Relaxed surfaces of Sc4TlS2 (Cmcm)

Miller indices refer to the conventional cell with roughly a = 3.7 Å, b = 12.3 Å, c = 12.6 Å. A slab's termination, or an adsorbate's site, needn't be the most stable one. Unless it was free, the lattice is the bulk crystal's, which may come from another functional.

A (130) slab (16 S, 32 Sc and 8 Tl atoms), relaxed in r2SCAN:
56
Lattice="8.3044 0 0 0 12.6196 0 0 0 24.8932" pbc="T T F"
Tl 8.079 9.465 7.418
Sc 2.633 9.465 7.83
S 3.366 7.019 7.863
Sc 5.804 7.757 7.936
Sc 5.804 11.172 7.936
S 3.366 11.911 7.863
S 6.772 0.804 8.437
S 6.772 5.506 8.437
Sc 0.94 6.359 8.499
Sc 0.94 12.57 8.499
Sc 4.311 1.424 8.949
Tl 1.928 3.155 8.898
Sc 4.311 4.886 8.949
Sc 7.323 3.155 9.237
Sc 0.514 9.465 10.35
Tl 5.845 9.465 10.301
Sc 3.342 7.749 10.427
Sc 3.342 11.18 10.427
S 0.895 7.026 10.888
S 0.895 11.904 10.888
Sc 6.72 6.326 11.037
Sc 6.72 12.603 11.037
S 4.275 0.706 11.368
S 4.275 5.604 11.368
Sc 1.847 1.498 11.567
Sc 1.847 4.812 11.567
Sc 4.801 3.155 11.698
Tl 7.712 3.155 12.064
Tl 3.258 9.465 12.829
Sc 6.169 9.465 13.195
Sc 0.819 7.808 13.326
Sc 0.819 11.121 13.326
S 6.695 7.016 13.525
S 6.695 11.913 13.525
Sc 4.25 0.016 13.857
Sc 4.25 6.293 13.857
S 1.77 0.716 14.006
S 1.77 5.594 14.006
Sc 7.628 1.439 14.466
Sc 2.152 3.155 14.544
Sc 7.628 4.871 14.466
Tl 5.125 3.155 14.592
Sc 3.647 9.465 15.656
Sc 6.659 7.734 15.944
Sc 6.659 11.195 15.944
Tl 0.737 9.465 15.995
Sc 1.726 0.049 16.394
Sc 1.726 6.261 16.394
S 4.198 7.113 16.456
S 4.198 11.816 16.456
S 7.604 0.709 17.03
Sc 5.166 1.447 16.957
Sc 5.166 4.863 16.957
S 7.604 5.601 17.03
Sc 0.032 3.155 17.063
Tl 2.891 3.155 17.475

A (023) slab (24 S, 48 Sc and 12 Tl atoms), relaxed in r2SCAN:
84
Lattice="7.3988 0 0 1.8497 22.4231 0 0 0 25.3313" pbc="T T F"
Sc 7.393 2.543 7.85
Sc 3.706 2.548 7.866
Sc 3.595 22.221 7.899
Sc 7.503 22.221 7.899
Sc 1.85 18.636 8.031
Sc 3.699 6.728 8.645
Sc 7.399 6.726 8.649
S 1.849 8.461 8.636
S 5.549 8.467 8.631
S 3.781 19.863 8.884
S 7.317 19.862 8.884
Tl 1.85 4.441 9.043
Tl 5.549 4.446 9.052
S 1.85 11.917 9.318
S 5.549 11.93 9.323
S 3.699 0.574 9.357
Tl 1.849 15.981 9.362
S 7.399 0.638 9.464
Sc 3.695 10.083 9.547
Sc 7.403 10.083 9.548
Tl 5.55 15.995 9.601
Sc 3.683 13.67 9.723
Sc 7.416 13.67 9.724
Sc 1.849 20.779 10.448
Sc 5.549 20.776 10.434
Sc 3.609 17.995 10.695
Sc 7.489 17.995 10.695
Sc 1.87 1.606 10.864
Sc 5.528 1.605 10.863
Sc 1.85 7.632 11.178
Sc 5.549 7.61 11.164
Sc 3.694 4.795 11.348
Sc 7.404 4.796 11.352
Sc 1.85 11.784 11.925
Sc 5.549 11.808 11.927
S 3.695 13.532 12.242
S 7.403 13.532 12.242
S 3.7 2.516 12.466
S 7.398 2.508 12.461
Tl 3.716 9.505 12.577
Tl 7.382 9.505 12.577
Sc 1.85 15.321 12.666
Sc 5.549 15.321 12.666
Tl 3.716 21.137 12.754
Tl 7.382 21.137 12.754
S 1.85 5.711 12.871
S 5.548 5.703 12.865
S 3.695 17.11 13.089
S 7.403 17.11 13.089
Sc 5.549 18.834 13.404
Sc 1.85 18.858 13.406
Sc 1.844 3.423 13.979
Sc 5.555 3.424 13.983
Sc 3.699 0.609 14.167
Sc 7.399 0.587 14.153
Sc 3.72 6.614 14.468
Sc 7.378 6.613 14.467
Sc 3.609 12.646 14.636
Sc 7.489 12.647 14.637
Sc 1.85 9.863 14.884
Sc 5.549 9.866 14.898
Sc 3.683 16.972 15.608
Sc 7.416 16.971 15.608
Tl 5.548 14.647 15.73
Sc 3.695 20.559 15.783
Sc 7.403 20.559 15.784
S 1.85 7.581 15.868
S 5.55 7.644 15.974
Tl 1.85 14.661 15.97
S 1.85 18.725 16.013
S 5.549 18.712 16.009
Tl 3.7 3.773 16.279
Tl 7.398 3.778 16.288
S 3.781 10.78 16.447
S 7.317 10.779 16.447
Sc 1.849 1.493 16.682
Sc 5.549 1.491 16.686
S 1.85 22.181 16.695
S 5.549 22.175 16.7
Sc 1.85 12.006 17.3
Sc 3.595 8.421 17.432
Sc 7.503 8.421 17.432
Sc 1.856 5.676 17.481
Sc 5.543 5.671 17.465

A (134) slab (20 S, 40 Sc and 10 Tl atoms), relaxed in r2SCAN:
70
Lattice="8.3044 0 0 1.5834 16.7467 0 0 0 26.2577" pbc="T T F"
Tl 8.951 16.602 7.427
Sc 4.562 0.097 7.823
S 4.609 10.802 8.257
Sc 8.238 13.976 8.371
S 3.501 2.285 8.496
Sc 1.039 1.537 8.596
S 8.384 3.792 9.144
Sc 5.91 2.986 9.211
Sc 2.469 11.45 9.387
S 8.203 11.61 9.436
Sc 2.776 15.004 9.498
Sc 2.542 4.261 9.718
Sc 4.652 8.77 9.691
Tl 5.766 14.853 9.745
Tl 4.859 5.937 10.218
Sc 5.783 11.925 10.199
S 2.291 9.11 10.341
Sc 8.3 16.442 10.462
Sc 7.647 5.688 10.652
S 0.909 0.398 10.816
Sc 3.388 1.162 11.002
Sc 8.32 9.746 11.295
S 5.845 1.867 11.4
Sc 8.781 13.289 11.43
Sc 8.295 2.629 11.558
Sc 2.437 6.968 11.746
S 5.775 9.844 11.67
Tl 3.438 13.147 11.729
S 8.304 7.373 12.419
Sc 5.42 4.079 12.544
Sc 3.374 10.191 12.463
Tl 2.457 4.003 12.6
Sc 5.869 14.587 12.623
S 8.294 15.349 12.848
Sc 5.832 7.7 13.129
Sc 2.472 16.074 13.129
S 3.371 0.051 13.41
Sc 5.796 0.814 13.635
Sc 6.245 11.321 13.714
Tl 9.208 11.398 13.658
Sc 8.291 5.209 13.794
S 3.361 8.027 13.838
Tl 8.226 2.253 14.529
Sc 0.924 8.432 14.511
S 5.89 5.557 14.588
Sc 3.37 12.771 14.7
Sc 2.884 2.112 14.828
S 5.82 13.534 14.858
Sc 3.345 5.654 14.963
Sc 8.277 14.239 15.256
S 2.452 15.002 15.441
Sc 4.018 9.713 15.605
Sc 4.948 15.705 15.796
S 1.069 6.29 15.917
Tl 6.806 9.464 16.039
Sc 5.882 3.476 16.059
Tl 5.899 0.548 16.513
Sc 9.123 11.14 16.54
Sc 7.013 6.631 16.566
Sc 0.584 0.397 16.759
S 3.462 3.791 16.822
Sc 0.892 3.95 16.871
Sc 5.755 12.414 17.047
S 3.281 11.609 17.114
Sc 2.321 13.864 17.662
S 8.164 13.116 17.762
Sc 3.427 1.424 17.886
S 7.055 4.598 18.001
Sc 7.103 15.303 18.435
Tl 4.297 15.545 18.83

A (023) slab (12 S, 24 Sc and 6 Tl atoms), relaxed in r2SCAN with the first 16 atoms held:
42
Lattice="3.6994 0 0 1.8497 22.4231 0 0 0 25.0141" pbc="T T F"
Sc 3.699 17.907 10.61
Sc 1.85 1.556 10.927
Sc 1.85 7.628 11.244
Sc 3.699 4.81 11.36
Sc 1.85 11.81 12.057
S 3.699 13.554 12.321
S 3.699 2.524 12.445
Tl 3.699 9.512 12.528
Sc 1.85 15.321 12.666
Tl 3.699 21.129 12.804
S 1.85 5.695 12.886
S 3.699 17.088 13.01
Sc 1.85 18.832 13.274
Sc 1.85 3.409 13.971
Sc 3.699 0.591 14.087
Sc 3.699 6.663 14.404
Sc 3.699 2.545 7.864
Sc 3.699 22.238 7.886
Sc 1.85 18.508 8.019
Sc 3.699 6.721 8.683
S 1.85 8.456 8.682
S 3.699 19.902 8.912
Tl 1.85 4.437 9.061
S 3.699 0.608 9.422
S 1.85 11.896 9.418
Tl 1.85 15.899 9.374
Sc 3.699 10.08 9.571
Sc 3.699 13.616 9.785
Sc 1.85 20.77 10.455
Sc 3.699 12.671 14.786
Sc 1.85 9.895 14.873
Sc 3.699 17.015 15.531
Tl 1.85 14.73 15.778
Sc 3.699 20.555 15.756
S 1.85 7.617 15.884
S 1.85 18.734 15.911
Tl 3.699 3.769 16.267
S 3.699 10.706 16.43
Sc 1.85 1.481 16.641
S 1.85 22.173 16.646
Sc 1.85 5.669 17.434
Sc 3.699 8.393 17.39

A (011) slab (12 S, 24 Sc and 6 Tl atoms), relaxed in r2SCAN with the first 18 atoms held:
42
Lattice="3.6994 0 0 0 17.6618 0 0 0 28.3658" pbc="T T F"
Sc 0 15.908 11.646
Tl 0 7.3 11.873
Sc 1.85 9.645 11.864
Sc 1.85 1.032 12.087
S 0 11.303 12.467
Sc 0 4.137 13.152
Sc 1.85 12.967 13.152
S 0 14.632 13.838
Sc 1.85 7.241 14.218
Tl 0 0.973 14.431
Sc 1.85 16.29 14.44
Sc 0 10.027 14.659
S 1.85 4.787 14.831
S 0 7.809 15.888
Sc 1.85 2.569 16.06
Tl 1.85 11.622 16.288
Sc 0 13.967 16.279
Sc 0 5.354 16.501
Tl 1.85 2.855 7.408
Sc 0 5.259 7.513
S 1.85 6.998 7.881
Sc 1.85 17.444 9.011
Sc 0 8.437 9.064
S 1.85 10.274 9.31
Sc 0 2.899 9.787
Tl 1.85 14.335 9.89
Sc 0 11.933 9.998
Sc 1.85 5.681 10.19
S 0 0.479 10.476
S 1.85 3.488 11.473
S 1.85 15.646 16.916
Sc 0 17.473 17.243
Sc 1.85 8.356 17.617
S 1.85 1.201 18.421
Sc 0 11.484 18.645
Sc 0 2.898 18.754
Tl 1.85 5.212 18.823
Sc 1.85 14.086 18.937
S 0 9.059 19.221
Sc 0 6.854 20.356
S 1.85 12.024 20.354
Sc 1.85 9.542 20.839

A (116) slab (24 S, 48 Sc and 12 Tl atoms), relaxed in r2SCAN:
84
Lattice="6.4492 0 0 -0.0832 24.7266 0 0 0 25.9774" pbc="T T F"
Tl 1.321 1.304 7.639
Sc 2.03 23.174 7.615
S 3.018 20.794 7.846
S 5.513 4.821 8.328
S 3.118 7.801 8.298
Sc 5.135 0.133 8.392
Sc 3.559 3.179 8.497
Sc 5.224 9.196 8.646
Sc 3.5 12.059 8.836
Sc 1.017 6.407 8.898
Tl 0.661 11.493 8.921
S 5.124 16.371 8.947
Sc 4.132 18.72 9.01
Sc 1.112 20.147 9.41
Sc 6.154 14.145 9.571
S 1.98 17.815 9.738
Tl 0.116 22.895 9.739
Sc 4.237 6.234 9.998
Sc 0.119 3.225 10.122
S 2.261 4.629 10.11
Sc 3.768 21.967 10.059
S 4.472 1.696 10.242
Sc 2.408 9.339 10.237
Sc 2.378 0.204 10.26
Sc 3.224 15.76 10.643
S 4.192 13.332 10.861
Tl 6.342 8.144 11.132
Sc -0.054 17.146 11.068
Sc 5.224 10.988 11.301
Tl 5.428 19.969 11.474
S 1.001 14.865 11.588
S 1.095 1.653 11.939
Sc 3.201 3.095 11.911
Sc 5.43 0.155 12.025
Sc 2.682 18.884 12.05
S 3.208 23.391 12.109
Sc 1.611 5.952 12.219
Sc 2.128 12.604 12.153
Sc 1.145 21.877 12.252
Tl 5.224 5.176 12.633
S 3.137 10.248 12.567
Sc 5.465 14.043 12.907
Sc 4.168 7.981 13.07
Tl 4.408 16.848 13.344
S 0.046 11.776 13.41
Sc 2.038 0.147 13.725
Sc 1.055 9.421 13.824
Sc 1.572 16.072 13.758
Sc 0.501 3.14 13.928
S 6.341 23.36 13.868
S 2.088 20.371 14.038
Sc 4.202 21.87 13.952
Sc -0.018 18.93 14.066
S 2.182 7.159 14.389
Tl 4.205 2.055 14.503
Sc 4.408 11.036 14.676
Tl 3.291 13.88 14.846
Sc 3.237 4.878 14.909
S 5.441 8.692 15.116
Sc 6.408 6.264 15.334
Sc 0.776 12.686 15.74
S 5.16 20.328 15.735
Sc 0.805 21.82 15.717
Sc 5.865 0.058 15.919
S 0.922 17.395 15.867
Sc 3.064 18.8 15.856
Sc 5.396 15.79 15.979
S 1.203 4.209 16.239
Tl 2.983 23.856 16.239
Sc 3.479 7.879 16.407
Sc 2.071 1.877 16.568
Sc 5.5 3.305 16.967
S 4.509 5.653 17.031
Sc 6.132 9.965 17.142
Tl 2.522 10.531 17.056
Sc 2.166 15.617 17.079
Sc 4.409 12.828 17.331
Sc 6.073 18.845 17.481
S 4.12 17.203 17.649
Sc 4.497 21.892 17.586
S 0.066 14.223 17.68
S 0.165 1.23 18.132
Tl 1.862 20.72 18.338
Sc 1.069 23.577 18.362

A (045) slab (24 S, 48 Sc and 12 Tl atoms), relaxed in r2SCAN with the first 34 atoms held:
84
Lattice="3.6994 0 0 1.8497 39.8911 0 0 0 27.8012" pbc="T T F"
Tl 3.699 8.579 11.627
S 1.85 4.745 11.652
S 3.699 12.623 11.774
Sc 1.85 26.334 12.009
Sc 3.699 29.151 12.139
Sc 1.85 14.353 12.271
Sc 1.85 39.447 12.403
Sc 1.85 2.373 12.533
S 3.699 16.084 12.768
Tl 3.699 20.128 12.915
S 1.85 23.962 12.891
Sc 3.699 5.577 13.248
Sc 1.85 17.798 13.183
Sc 3.699 33.246 13.314
S 3.699 27.082 13.606
Tl 1.85 30.917 13.582
S 1.85 34.961 13.729
Sc 1.85 8.78 13.964
Sc 3.699 11.598 14.094
Sc 3.699 36.691 14.226
Sc 1.85 21.893 14.358
Sc 3.699 24.711 14.488
S 1.85 38.422 14.723
S 1.85 6.409 14.845
Tl 3.699 2.574 14.87
Sc 1.85 0.245 15.138
Sc 1.85 27.914 15.203
Sc 3.699 15.693 15.268
Tl 1.85 13.363 15.536
S 3.699 9.529 15.561
S 1.85 17.407 15.683
Sc 3.699 31.118 15.918
Sc 1.85 33.935 16.048
Sc 3.699 19.138 16.18
Sc 3.699 6.031 7.513
Tl 1.85 3.637 7.685
S 1.85 7.799 7.677
Sc 3.699 21.69 8.162
Sc 1.85 24.409 8.343
Sc 3.699 9.362 8.696
S 1.85 11.204 8.704
S 3.699 19.305 8.947
Sc 3.699 12.894 9.248
Tl 1.85 15.202 9.228
Sc 1.85 28.525 9.522
Sc 1.85 0.783 9.609
S 1.85 22.335 9.728
Tl 3.699 26.21 9.681
S 3.699 30.251 9.676
Sc 3.699 3.972 10.046
Sc 1.85 6.779 10.129
Sc 3.699 17.188 10.394
Sc 1.85 19.98 10.566
Sc 1.85 31.792 10.694
S 3.699 33.637 10.712
Tl 3.699 37.715 10.817
S 3.699 1.642 10.99
Sc 3.699 23.244 11.228
Sc 1.85 35.352 11.216
Sc 1.85 10.922 11.314
Sc 1.85 4.361 16.386
Sc 3.699 7.154 16.44
Tl 1.85 24.887 16.814
S 3.699 28.766 16.765
S 1.85 20.835 16.888
Sc 3.699 22.572 16.991
Sc 1.85 10.297 17.209
Sc 1.85 38.128 17.234
S 1.85 31.811 17.549
Tl 3.699 35.823 17.472
Sc 3.699 1.757 17.774
S 3.699 39.82 17.753
Sc 3.699 13.54 17.894
Sc 1.85 16.213 17.917
Sc 3.699 26.691 18.143
Sc 1.85 29.407 18.373
Sc 3.699 33.108 18.582
S 3.699 11.187 18.721
S 1.85 3.277 18.844
Tl 1.85 7.31 18.765
Sc 3.699 5.004 18.986
S 1.85 14.265 19.525
Sc 3.699 9.119 20.099
Sc 1.85 11.845 20.277

A (045) slab (24 S, 48 Sc and 12 Tl atoms), relaxed in r2SCAN with the first 34 atoms held:
84
Lattice="3.6994 0 0 1.8497 39.8911 0 0 0 27.8662" pbc="T T F"
Sc 3.699 36.691 11.621
Sc 1.85 21.893 11.753
Sc 3.699 24.711 11.883
S 1.85 38.422 12.118
S 1.85 6.409 12.24
Tl 3.699 2.574 12.265
Sc 1.85 0.245 12.533
Sc 1.85 27.914 12.598
Sc 3.699 15.693 12.663
Tl 1.85 13.363 12.932
S 3.699 9.529 12.956
S 1.85 17.407 13.078
Sc 3.699 31.118 13.314
Sc 1.85 33.935 13.444
Sc 3.699 19.138 13.575
Sc 1.85 4.34 13.707
Sc 3.699 7.157 13.837
S 1.85 20.868 14.072
Tl 1.85 24.912 14.219
S 3.699 28.747 14.195
Sc 3.699 22.583 14.488
Sc 1.85 10.361 14.553
Sc 1.85 38.031 14.618
S 1.85 31.867 14.911
Tl 3.699 35.701 14.886
S 3.699 39.745 15.033
Sc 3.699 13.565 15.268
Sc 1.85 16.382 15.398
Sc 3.699 1.584 15.53
Sc 3.699 26.678 15.662
Sc 1.85 29.495 15.792
S 1.85 3.315 16.027
S 3.699 11.193 16.149
Tl 1.85 7.359 16.174
Sc 3.699 4.088 7.523
Sc 1.85 6.812 7.696
S 3.699 1.668 8.274
Sc 1.85 10.922 8.814
Tl 3.699 8.617 9.036
S 3.699 12.651 8.958
S 1.85 4.747 9.08
Sc 1.85 26.404 9.492
Sc 3.699 29.133 9.665
Sc 1.85 2.391 9.904
Sc 1.85 39.608 9.881
Sc 1.85 14.172 10.023
S 3.699 15.998 10.041
S 1.85 24.021 10.271
Tl 3.699 19.97 10.521
Sc 3.699 5.637 10.594
Sc 1.85 17.677 10.566
Sc 3.699 33.263 10.813
S 1.85 34.998 10.913
Tl 1.85 30.941 10.987
S 3.699 27.065 11.053
Sc 1.85 8.783 11.362
Sc 3.699 11.578 11.418
Sc 3.699 5.013 16.493
Sc 1.85 20.501 16.592
Sc 3.699 32.58 16.592
S 1.85 14.296 16.811
Tl 3.699 18.127 16.962
S 3.699 22.205 17.099
Sc 1.85 24.039 17.113
Sc 1.85 35.808 17.245
Sc 3.699 38.642 17.33
Sc 3.699 9.16 17.671
Sc 1.85 11.965 17.756
S 3.699 25.588 18.13
Tl 3.699 29.619 18.12
S 1.85 33.474 18.112
Sc 3.699 15.141 18.201
Sc 1.85 27.314 18.293
Sc 1.85 3.025 18.549
Tl 3.699 0.699 18.732
S 3.699 36.526 18.869
S 3.699 4.724 19.098
Sc 1.85 6.57 19.104
Sc 1.85 31.4 19.489
Sc 3.699 34.116 19.711
Sc 1.85 37.868 19.847
S 3.699 8.133 20.122
Tl 3.699 12.299 20.118
Sc 1.85 9.901 20.288

A (012) slab (16 S, 32 Sc and 8 Tl atoms), relaxed in r2SCAN with the first 16 atoms held:
56
Lattice="3.6994 0 0 0 27.7488 0 0 0 27.0312" pbc="T T F"
S 0 3.784 12.091
S 1.85 6.985 12.131
Tl 1.85 0.041 12.925
Sc 0 14.199 13.07
Sc 0 18.45 13.352
S 1.85 20.213 13.395
Sc 1.85 4.853 13.493
Sc 0 8.135 13.516
Sc 1.85 11.418 13.538
Sc 0 22.01 13.516
S 1.85 23.806 13.636
Sc 0 25.569 13.679
Sc 0 2.072 13.962
Tl 1.85 16.23 14.106
S 1.85 9.286 14.9
S 0 12.487 14.941
Sc 0 3.282 7.501
S 1.85 9.219 7.55
Sc 0 7.499 7.757
S 1.85 12.738 7.84
Sc 1.85 0.584 7.86
Sc 0 14.411 8.186
Sc 0 10.937 8.284
Tl 1.85 5.312 8.478
Sc 0 24.629 8.527
S 1.85 26.152 9.192
S 0 1.551 9.283
Sc 1.85 8.665 10.173
Tl 0 22.24 10.221
Sc 1.85 12.9 10.48
Sc 1.85 2.735 10.583
S 0 14.668 10.625
Sc 0 27.206 10.622
Sc 0 5.918 10.724
S 0 18.252 10.703
Sc 1.85 16.452 10.931
Sc 1.85 20.011 10.859
Sc 1.85 24.43 11.163
Tl 0 10.665 11.331
Tl 0 5.624 15.757
Sc 1.85 27.607 15.931
Sc 1.85 19.593 15.964
Sc 1.85 24.043 16.148
Sc 0 10.359 16.303
Sc 1.85 13.572 16.347
S 0 25.81 16.31
Sc 1.85 3.335 16.363
Sc 0 16.823 16.394
S 0 1.597 16.592
Tl 0 21.787 16.667
Sc 1.85 7.672 16.797
S 0 14.683 17.692
S 1.85 17.817 17.836
Tl 1.85 10.654 18.601
Sc 1.85 15.619 19.068
Sc 0 12.829 19.39

A (012) slab (16 S, 32 Sc and 8 Tl atoms), relaxed in r2SCAN:
56
Lattice="3.6994 0 0 0 27.7488 0 0 0 26.0988" pbc="T T F"
S 0 1.455 7.449
Sc 1.85 8.788 8.44
Tl 0 22.263 8.482
S 0 14.748 8.563
Sc 0 6.098 8.739
Sc 0 27.084 8.681
Sc 1.85 13.028 8.762
Sc 1.85 2.293 8.929
S 0 18.247 8.896
Sc 1.85 20.005 9.089
Sc 1.85 16.445 9.311
Sc 1.85 24.389 9.301
Tl 0 10.807 9.425
S 0 3.841 10.009
S 1.85 7.021 10.198
Tl 1.85 0.005 11.007
Sc 0 14.201 11.175
Sc 1.85 4.88 11.469
Sc 0 8.19 11.533
Sc 0 18.406 11.503
S 1.85 20.158 11.609
Sc 1.85 11.419 11.669
Sc 0 21.96 11.811
S 1.85 23.783 11.781
Sc 0 25.54 11.808
Sc 0 2.164 12.005
Tl 1.85 16.203 12.401
S 1.85 9.274 13.021
S 0 12.499 13.078
Tl 0 5.57 13.698
Sc 1.85 19.609 14.094
Sc 1.85 23.982 14.291
S 0 25.739 14.318
Sc 1.85 27.562 14.288
Sc 0 10.354 14.43
S 0 1.615 14.49
Sc 1.85 3.367 14.596
Sc 1.85 13.583 14.566
Sc 0 16.893 14.63
Sc 1.85 7.572 14.924
Tl 0 21.768 15.091
S 0 14.752 15.9
S 1.85 17.932 16.09
Tl 1.85 10.966 16.674
Sc 0 5.328 16.787
Sc 0 25.133 16.798
Sc 0 1.768 17.01
S 1.85 3.526 17.203
Sc 0 19.48 17.17
Sc 0 8.745 17.337
Sc 1.85 15.675 17.36
Sc 1.85 22.438 17.418
S 1.85 7.025 17.536
Tl 1.85 27.259 17.617
Sc 0 12.985 17.659
S 1.85 20.318 18.65

A (001) slab (4 S, 8 Sc and 2 Tl atoms), relaxed in r2SCAN with the first 6 atoms held:
14
Lattice="3.6994 0 0 1.8497 6.1783 0 0 0 25.8377" pbc="T T F"
Sc 1.85 2.934 10.396
Tl 3.699 1.299 12.078
Sc 3.699 5.197 12.078
Sc 1.85 2.934 13.76
S 3.699 4.524 14.523
Sc 0 0 15.233
Sc 3.699 3.29 7.58
S 1.85 1.635 8.068
Sc 3.699 0.094 9.087
S 3.699 4.55 9.678
S 1.85 1.657 15.924
Sc 3.699 3.249 16.716
Sc 1.85 1.028 18.359
Tl 1.85 4.871 18.404
